Relaxed crystal structures

Y6In3O (Cmc21), relaxed in r2SCAN:
{"group": "Cmc2_1", "cell": {"a": 12.159, "b": 14.195, "c": 6.335}, "sites": [["Y", "4a", 0, 0.0903, 0], ["Y", "4a", 0, 0.3043, 0.2903], ["Y", "8b", 0.1569, 0.2913, 0.8147], ["Y", "8b", 0.2246, 0.4519, 0.3405], ["In", "4a", 0, 0.4788, 0.6135], ["In", "8b", 0.1197, 0.1209, 0.4781], ["O", "4a", 0, 0.2493, 0.9684]]}

YMnO3 (P63cm), relaxed in PBEsol:
{"group": "P6_3cm", "cell": {"a": 6.053, "c": 11.409}, "sites": [["Y", "2a", 0, 0, 0], ["Y", "4b", "1/3", "2/3", 0.0478], ["Mn", "6c", 0.334, 0, 0.2777], ["O", "2a", 0, 0, 0.2997], ["O", "4b", "1/3", "2/3", 0.2591], ["O", "6c", 0.3046, 0, 0.1152], ["O", "6c", 0.3612, 0, 0.4401]]}

In6WO12 (R-3), no spin, relaxed in r2SCAN:
{"group": "R-3", "cell": {"a": 9.518, "c": 8.951}, "sites": [["In", "18f", 0.0331, 0.2492, 0.6442], ["W", "3a", 0, 0, 0], ["O", "18f", 0.0167, 0.1766, 0.8813], ["O", "18f", 0.0193, 0.2186, 0.3945]]}

YFeO3 (P63/mmc), relaxed in r2SCAN:
{"group": "P6_3/mmc", "cell": {"a": 3.53, "c": 11.619}, "sites": [["Y", "2a", 0, 0, 0], ["Fe", "2c", "1/3", "2/3", 0.25], ["O", "2b", 0, 0, 0.25], ["O", "4f", "1/3", "2/3", 0.0857]]}
